Relaxed point defects in SeTeMg2 (I-42d)

Each is one defect in a periodic cell, named by the atoms that it adds and removes. Nearby atoms may have rearranged, and its site needn't be the most stable one. Unless it was free, the lattice is the bulk crystal's, which may come from another functional.

As in place of one Se atom (AsMg24Se11Te12, charge +1), relaxed in r2SCAN:
48
Lattice="3.1061 -9.3182 -6.1817 3.1061 9.3182 -6.1817 9.3182 -3.1061 6.1817" pbc="T T T"
Se 6.198 -3.094 -9.225
Te 9.337 -0.037 -9.25
Se 6.32 3.103 -9.076
Mg 4.677 -4.492 -7.677
Mg 7.742 -1.723 -7.677
Mg 4.707 1.684 -7.652
Se 9.374 -3.083 -6.192
Se 9.204 3.127 -6.188
Se 3.16 3.164 -6.232
Te 6.247 -6.197 -6.135
Se 3.095 -3.188 -6.106
Te 6.197 -0.062 -6.098
As 15.153 -2.803 -5.991
Te 13.222 -0.837 -5.988
Mg 4.497 -7.705 -4.574
Mg 7.969 -4.588 -4.648
Mg 10.848 -1.756 -4.556
Mg 4.446 -1.589 -4.574
Mg 7.923 1.499 -4.614
Mg 4.456 4.708 -4.62
Mg 14.014 -4.68 -4.52
Se 9.44 -0.039 -3.187
Se 9.337 -6.19 -3.096
Se 3.055 0.055 -3.113
Te 6.211 3.13 -3.138
Te 6.215 -3.113 -3.039
Te 12.387 -3.223 -2.83
Mg 7.349 -7.187 -1.939
Mg 1.35 -1.248 -1.703
Mg 7.824 -1.348 -1.609
Mg 4.644 1.431 -1.583
Mg 10.882 1.387 -1.572
Mg 7.766 4.84 -1.586
Mg 10.801 -4.906 -1.37
Mg 4.547 -4.632 -1.405
Se 6.23 0.033 -0.088
Te 9.317 3.127 -0.061
Te 9.281 -3.067 0.035
Te 2.876 -2.874 -0.018
Mg 4.806 -1.482 1.419
Mg 11.108 -1.496 1.443
Mg 7.573 -4.71 1.452
Mg 7.579 1.591 1.457
Mg 11.204 -7.907 1.64
Se 6.109 -3.167 2.883
Te 9.411 0.114 2.939
Te 9.304 -6.284 2.956
Mg 7.965 -1.9 4.019

As in place of one Se atom (AsMg24Se11Te12, charge +3), relaxed in r2SCAN:
48
Lattice="3.1061 -9.3182 -6.1817 3.1061 9.3182 -6.1817 9.3182 -3.1061 6.1817" pbc="T T T"
Te 9.138 -0.025 -9.377
Se 6.262 -3.328 -9.145
Mg 7.771 -1.783 -7.713
Mg 4.676 -4.653 -7.603
Mg 4.83 1.863 -7.613
Se 3.197 -3.07 -6.188
Se 9.37 -3.14 -6.211
Te 6.307 0.015 -6.232
Te 6.226 -6.323 -6.1
Te 6.139 6.188 -6.094
As 14.361 -1.98 -5.616
Mg 7.946 -4.658 -4.667
Mg 4.631 -1.492 -4.682
Mg 10.65 -1.533 -4.728
Mg 8.019 1.542 -4.661
Mg 4.49 4.509 -4.611
Mg 4.348 -7.44 -4.418
Mg 13.875 -5.303 -4.335
Te 12.942 -2.832 -3.541
Se 9.101 6.117 -3.318
Se 9.382 -6.274 -3.184
Se 3.224 0.028 -3.152
Te 6.259 -3.105 -3.115
Se 9.405 -0.015 -3.144
Te 6.248 3.009 -3.119
Se 3.139 -5.89 -2.845
Mg 7.582 -7.525 -1.887
Mg 1.973 -1.721 -1.916
Mg 7.789 -1.352 -1.646
Mg 10.942 1.327 -1.589
Mg 7.716 4.768 -1.604
Mg 4.72 1.365 -1.517
Mg 4.821 -4.693 -1.362
Mg 10.583 -5.179 -1.263
Te 9.395 -3.053 -0.11
Te 9.284 3.001 -0.109
Se 6.371 -6.283 -0.031
Se 6.25 -0.06 -0.032
Se 12.405 -0.048 -0.008
Te 9.53 -9.255 0.113
Mg 7.634 -4.575 1.418
Mg 4.723 -1.467 1.437
Mg 11.07 -1.596 1.544
Mg 7.652 1.423 1.499
Mg 11.161 -7.552 1.698
Te 9.241 -6.1 3.084
Te 9.327 -0.113 3.145
Mg 7.46 -1.779 4.221

As in place of one Se atom (AsMg24Se11Te12, charge +2, atomic moments summing to 0.5 μB), relaxed in r2SCAN:
48
Lattice="3.1061 -9.3182 -6.1817 3.1061 9.3182 -6.1817 9.3182 -3.1061 6.1817" pbc="T T T"
Te 9.277 -0.001 -9.268
Se 6.231 -3.274 -9.18
Mg 4.651 -4.652 -7.664
Mg 7.781 -1.768 -7.743
Mg 4.819 1.885 -7.647
Te 6.289 0.026 -6.251
Se 3.175 -3.104 -6.206
Se 9.342 -3.149 -6.223
Te 6.171 -6.341 -6.11
Te 6.128 6.264 -6.068
As 14.661 -2.556 -5.418
Mg 10.653 -1.464 -4.823
Mg 7.915 -4.673 -4.697
Mg 4.603 -1.511 -4.719
Mg 7.991 1.571 -4.669
Mg 14.085 -5.121 -4.582
Mg 4.488 4.544 -4.596
Mg 4.404 -7.592 -4.344
Te 12.855 -2.795 -3.495
Se 9.35 -6.238 -3.203
Se 3.219 0.021 -3.166
Se 9.379 -0.011 -3.16
Se 9.222 6.163 -3.186
Te 6.251 -3.081 -3.138
Te 6.224 3.022 -3.096
Se 3.117 -5.905 -2.937
Mg 1.928 -1.718 -1.941
Mg 7.685 -7.493 -1.676
Mg 10.586 -11.039 -1.635
Mg 7.801 -1.361 -1.64
Mg 10.907 1.335 -1.59
Mg 7.744 4.768 -1.592
Mg 4.697 1.352 -1.492
Mg 10.707 -5.112 -1.415
Mg 4.729 -4.638 -1.429
Te 9.293 -9.142 -0.063
Te 9.423 -3.085 -0.138
Te 9.266 2.978 -0.063
Se 6.241 -6.156 -0.022
Se 6.256 -0.07 -0.022
Se 12.411 -0.021 -0.007
Mg 7.623 -4.56 1.437
Mg 11.05 -7.683 1.55
Mg 11.062 -1.587 1.53
Mg 4.803 -1.485 1.532
Mg 7.632 1.412 1.558
Te 9.243 -6.151 3.044
Te 9.308 -0.164 3.157

As in place of one Se atom (AsMg48Se23Te24, charge -1), relaxed in r2SCAN:
96
Lattice="-9.3182 -9.3182 -6.1817 9.3182 -9.3182 -6.1817 6.2121 -6.2121 12.3634" pbc="T T T"
Mg 1.33 -17.13 -10.868
Se 0.014 -15.52 -9.254
Mg -1.552 -16.923 -7.755
Mg 1.551 -14.143 -7.723
Se 3.097 -15.536 -6.177
Te 0 -12.415 -6.172
Te 6.195 -12.441 -6.161
Se -3.115 -9.319 -6.183
Se 3.113 -9.32 -6.183
Mg 7.99 -10.826 -4.684
Mg 4.492 -20.185 -4.649
Mg 1.711 -17.088 -4.642
Mg -1.731 -13.975 -4.641
Mg 4.48 -13.982 -4.636
Mg -4.517 -10.874 -4.641
Mg 1.729 -10.864 -4.634
Mg -1.734 -7.765 -4.638
Mg 4.515 -7.77 -4.637
Se 3.098 -18.636 -3.099
Te -0.007 -15.529 -3.091
Te 6.203 -15.539 -3.087
Se -3.109 -12.422 -3.093
Se 3.095 -12.429 -3.082
Se 9.306 -12.441 -3.075
Te -6.193 -9.3 -3.082
Te -0.002 -9.315 -3.091
Te 6.194 -9.339 -3.076
Se -3.098 -6.202 -3.088
Se 3.11 -6.222 -3.097
Mg 10.87 -11.033 -1.578
Mg 4.67 -4.84 -1.55
Mg 1.547 -20.021 -1.546
Mg 4.662 -17.272 -1.546
Mg -4.665 -13.806 -1.546
Mg 1.545 -13.812 -1.537
Mg 7.761 -13.812 -1.546
Mg -1.558 -11.04 -1.546
Mg 4.647 -11.037 -1.537
Mg -4.654 -7.588 -1.547
Mg 1.549 -7.585 -1.545
Mg -1.55 -4.801 -1.543
Se 6.212 -18.651 0
Te -3.109 -15.524 0
Te 3.11 -15.539 -0.006
Te 9.303 -15.541 0.001
Se -0.008 -12.427 0.002
Se 6.201 -12.431 0.005
Se 12.415 -12.416 -0.012
Te -3.093 -9.305 -0.001
Te 3.087 -9.317 0.01
Te 9.313 -9.323 -0.006
Se 0.001 -6.202 0.003
Se 6.223 -6.226 -0.002
Te 3.126 -3.127 -0.025
As 0.001 -0.002 -0.003
Mg 4.834 -20.227 1.54
Mg 1.386 -17.091 1.545
Mg 7.593 -17.102 1.548
Mg 11.036 -13.979 1.532
Mg 7.59 -10.87 1.539
Mg -1.375 -7.758 1.55
Mg 4.822 -7.762 1.543
Mg 1.385 -4.628 1.538
Mg -1.391 -13.979 1.57
Mg 4.821 -13.984 1.551
Mg 1.372 -10.876 1.554
Te 3.12 -18.646 3.082
Te 9.323 -18.63 3.104
Se 0.016 -15.542 3.069
Se 6.209 -15.54 3.09
Se 12.408 -15.516 3.069
Te -3.123 -12.408 3.074
Te 3.099 -12.432 3.094
Te 9.308 -12.426 3.082
Se -0.002 -9.318 3.098
Se 6.206 -9.318 3.089
Te 3.1 -6.211 3.089
Mg 4.648 -16.917 4.639
Mg 10.903 -16.91 4.64
Mg 1.519 -14.15 4.643
Mg 7.77 -14.158 4.632
Mg -1.551 -10.731 4.638
Mg 4.652 -10.704 4.638
Mg 1.554 -7.935 4.641
Mg 7.755 -7.931 4.64
Mg -1.598 -16.861 4.679
Mg 14.024 -14.205 4.68
Te 0.021 -12.405 6.202
Te 6.209 -12.439 6.169
Te 12.408 -12.414 6.163
Se 3.119 -9.304 6.182
Se 9.31 -9.316 6.175
Mg 1.732 -10.858 7.728
Mg 7.933 -10.883 7.721
Mg 4.499 -7.76 7.752
Te 6.23 -9.336 9.255

As in place of one Se atom (AsMg48Se23Te24, atomic moments summing to 0.5 μB), relaxed in r2SCAN:
96
Lattice="-9.3182 -9.3182 -6.1817 9.3182 -9.3182 -6.1817 6.2121 -6.2121 12.3634" pbc="T T T"
As 0.007 -18.64 -12.221
Mg 1.433 -17.051 -10.76
Se 0.01 -15.517 -9.224
Mg -1.569 -16.899 -7.714
Mg 1.562 -14.14 -7.695
Se -3.137 -15.498 -6.181
Se 3.103 -15.545 -6.162
Te 0 -12.413 -6.168
Te 6.185 -12.443 -6.17
Te -6.3 -12.327 -6.205
Se 3.109 -9.313 -6.176
Mg 4.489 -20.195 -4.643
Mg 1.72 -17.104 -4.626
Mg -1.721 -13.977 -4.635
Mg 4.477 -13.988 -4.622
Mg -4.508 -10.852 -4.64
Mg 1.727 -10.864 -4.626
Mg 7.879 -10.896 -4.581
Mg -1.733 -7.764 -4.639
Mg 4.5 -7.777 -4.621
Se 3.111 -18.657 -3.081
Te 0 -15.536 -3.091
Te 6.204 -15.541 -3.086
Se -3.119 -12.422 -3.11
Se 3.102 -12.425 -3.081
Se 9.298 -12.441 -3.052
Te -0.001 -9.304 -3.096
Se -3.099 -6.207 -3.083
Se 3.108 -6.202 -3.095
Te -6.187 -9.317 -3.049
Te 6.18 -9.314 -3.042
Mg -4.667 -13.802 -1.556
Mg -1.562 -11.032 -1.567
Mg 1.598 -20.079 -1.533
Mg 4.666 -17.271 -1.543
Mg 1.552 -13.815 -1.55
Mg 7.745 -13.823 -1.529
Mg 4.64 -11.047 -1.519
Mg 10.86 -11.037 -1.544
Mg -4.642 -7.587 -1.524
Mg 1.55 -7.586 -1.547
Mg -1.561 -4.815 -1.534
Mg 4.615 -4.786 -1.532
Se 6.207 -18.657 0.007
Te 3.115 -15.538 -0.009
Te 9.302 -15.546 0.002
Se 0.005 -12.406 -0.03
Se 6.206 -12.429 0.015
Se 12.417 -12.427 -0.001
Te -3.093 -9.321 0.015
Te 3.09 -9.309 0.011
Te 9.308 -9.316 0.003
Se -0.002 -6.203 -0.001
Mg 1.396 -17.092 1.527
Mg 7.589 -17.103 1.55
Mg -1.37 -13.96 1.499
Mg 11.025 -13.984 1.526
Mg 1.374 -10.87 1.545
Mg 7.597 -10.872 1.548
Mg 4.825 -7.759 1.545
Mg 1.354 -4.629 1.544
Mg 4.848 -20.219 1.563
Mg 4.826 -13.986 1.55
Mg -1.377 -7.761 1.552
Se 12.401 -15.567 3.049
Se 0.023 -15.5 3.038
Te 3.101 -18.647 3.084
Te 9.315 -18.642 3.1
Se 6.21 -15.541 3.088
Te -3.078 -12.427 3.068
Te 3.103 -12.427 3.081
Te 9.32 -12.437 3.095
Se -0.008 -9.326 3.094
Se 6.212 -9.315 3.087
Te 3.093 -6.19 3.069
Mg -1.625 -16.817 4.506
Mg 14.038 -14.242 4.518
Mg 4.658 -16.919 4.634
Mg 10.867 -16.924 4.646
Mg 7.763 -14.16 4.635
Mg 1.55 -14.136 4.637
Mg 4.659 -10.707 4.622
Mg 7.784 -7.955 4.633
Mg 1.545 -7.93 4.621
Mg -1.54 -10.716 4.655
Se 3.102 -15.533 6.171
Te 12.509 -12.524 6.176
Te 0.029 -12.411 6.19
Te 6.209 -12.431 6.172
Se 9.349 -9.351 6.171
Se 3.097 -9.324 6.151
Te 6.217 -6.216 6.167
Mg 1.738 -10.86 7.733
Mg 7.934 -10.878 7.714
Mg 4.476 -7.778 7.681
Te 6.188 -9.319 9.237
